Relaxed structures: R-3m Ca2Pt3O8(0001) on P-3m1 SnS2(0001)

1 cell of Ca2Pt3O8(0001) on 3 of SnS2(0001), with [11-20] along [1-100]; the film is strained by +1.9% and +1.9% in the plane and −2.1% along its normal. The learned potential PET-MAD placed the film on the substrate, for up to three pairs of terminations. DFT then relaxed up to 6 Å on each side of the interface, with the rest of the substrate held and the rest of the film rigid, and the same atoms of each slab alone.

The interface (10 Ca, 40 O, 15 Pt, 24 S and 12 Sn atoms), relaxed in r2SCAN+rVV10:
101
Lattice="0 6.3461 0 -5.4959 -3.1731 0 0 0 60.48" pbc="T T F"
S -3.662 -2.113 7.107
S -5.494 1.06 7.107
S -1.83 1.06 7.107
Sn -5.494 -3.17 8.571
Sn -3.662 0.003 8.571
Sn -1.83 3.176 8.571
S -1.832 -1.055 10.035
S -3.664 2.118 10.035
S 0 2.118 10.035
S -3.664 -2.115 13.032
S -1.832 1.058 13.032
S 0 4.231 13.032
Sn -3.664 0 14.496
Sn 0 0 14.496
Sn -1.832 3.173 14.496
S -1.832 -1.058 15.959
S -3.664 2.115 15.959
S 0 2.115 15.959
S -3.664 -2.115 18.96
S -1.832 1.058 18.96
S 0 4.231 18.96
Sn -3.664 0 20.424
Sn 0 0 20.424
Sn -1.832 3.173 20.424
S -1.832 -1.058 21.887
S -3.664 2.115 21.887
S 0 2.115 21.887
S -3.659 -2.111 24.877
S -5.49 1.064 24.899
S -1.826 1.064 24.852
Sn -3.642 0.011 26.328
Sn -0.009 0.021 26.332
Sn -1.835 3.164 26.33
S -1.843 -1.032 27.824
S -3.643 2.125 27.823
S -0.008 2.109 27.823
Ca -1.824 1.075 30.131
O -3.655 -2.097 31.029
O -3.84 1.068 30.97
O -0.822 2.825 30.97
O -0.807 5.679 30.969
Pt -4.579 -0.505 31.962
Pt -4.573 2.653 31.962
Pt -1.815 4.252 31.962
O -5.488 1.076 32.906
O -5.29 -2.102 33.009
O -2.841 -0.677 33.008
O -2.834 2.835 33.01
Ca -1.822 1.078 34.107
Ca -3.654 -2.095 34.781
O -2.635 -0.333 35.879
O -0.193 1.083 35.879
O -2.638 2.487 35.879
O -5.485 1.08 36.006
Pt -0.908 -0.507 36.943
Pt -3.654 1.08 36.943
Pt -0.906 2.667 36.943
O -1.822 1.079 37.878
O -4.669 -0.329 38.007
O -4.676 2.489 38.007
O -1.62 4.251 38.005
Ca -3.655 -2.094 39.094
Ca -5.486 1.078 39.788
O -4.469 -0.686 40.873
O -4.467 2.84 40.873
O -2.025 4.256 40.873
O -1.821 1.08 41.001
Pt -5.486 -2.093 41.937
Pt -2.738 -0.506 41.937
Pt -2.74 2.666 41.938
O -3.654 -2.094 42.873
O -1.005 -0.329 43.001
O -3.452 1.078 43
O -1.012 2.489 43.002
Ca -5.487 1.079 44.088
Ca -1.822 1.078 44.782
O -3.857 1.083 45.868
O -0.803 2.84 45.868
O -0.806 5.66 45.868
O -3.653 -2.093 45.995
Pt -4.572 -0.507 46.932
Pt -4.57 2.667 46.932
Pt -1.822 4.253 46.932
O -5.486 1.079 47.867
O -5.284 -2.095 47.994
O -2.844 -0.684 47.996
O -2.837 2.844 47.996
Ca -1.825 1.079 49.115
Ca -3.654 -2.094 49.707
O -2.657 -0.357 50.904
O -0.162 1.084 50.903
O -2.653 2.521 50.9
O -5.488 1.085 50.969
Pt -0.902 -0.515 51.94
Pt -3.67 1.085 51.941
Pt -0.901 2.682 51.939
O -1.824 1.082 52.899
O -4.704 -0.274 52.985
O -4.703 2.446 52.982
O -1.571 4.256 52.977
Ca -3.66 -2.086 53.367

The strained slab of R-3m Ca2Pt3O8(0001) alone (10 Ca, 40 O and 15 Pt atoms), relaxed in r2SCAN+rVV10:
65
Lattice="0 6.3461 0 -5.4959 -3.1731 0 0 0 36" pbc="T T F"
Ca -1.822 1.081 6.403
O -3.872 1.081 6.973
O -0.797 2.857 6.973
O -0.796 5.652 6.973
O -3.653 -2.092 7.068
Pt -4.575 -0.496 8.001
Pt -4.575 2.659 8.001
Pt -1.811 4.254 8.001
O -5.485 1.081 8.941
O -5.306 -2.092 9.05
O -2.827 -0.66 9.049
O -2.827 2.823 9.049
Ca -1.821 1.081 10.19
Ca -3.653 -2.091 10.817
O -2.633 -0.33 11.939
O -0.192 1.086 11.939
O -2.636 2.491 11.939
O -5.483 1.084 12.067
Pt -0.906 -0.504 13.004
Pt -3.652 1.083 13.004
Pt -0.904 2.67 13.003
O -1.82 1.082 13.939
O -4.667 -0.326 14.068
O -4.674 2.492 14.068
O -1.619 4.254 14.066
Ca -3.654 -2.091 15.154
Ca -5.484 1.081 15.848
O -4.468 -0.683 16.934
O -4.465 2.843 16.934
O -2.024 4.259 16.934
O -1.819 1.084 17.061
Pt -5.484 -2.09 17.998
Pt -2.736 -0.503 17.998
Pt -2.738 2.669 17.998
O -3.652 -2.091 18.933
O -1.003 -0.326 19.062
O -3.451 1.081 19.06
O -1.01 2.492 19.062
Ca -5.486 1.082 20.148
Ca -1.82 1.081 20.843
O -3.856 1.086 21.928
O -0.801 2.843 21.928
O -0.804 5.664 21.928
O -3.651 -2.09 22.056
Pt -4.57 -0.504 22.993
Pt -4.568 2.67 22.992
Pt -1.82 4.256 22.992
O -5.484 1.083 23.928
O -5.283 -2.092 24.055
O -2.842 -0.681 24.056
O -2.835 2.847 24.056
Ca -1.823 1.082 25.176
Ca -3.653 -2.091 25.768
O -2.656 -0.354 26.965
O -5.487 1.088 27.03
O -0.16 1.087 26.964
O -2.652 2.524 26.96
Pt -0.9 -0.511 28
Pt -3.668 1.088 28.002
Pt -0.899 2.685 28
O -4.702 -0.271 29.046
O -1.822 1.086 28.959
O -4.701 2.449 29.043
O -1.569 4.259 29.038
Ca -3.659 -2.083 29.427
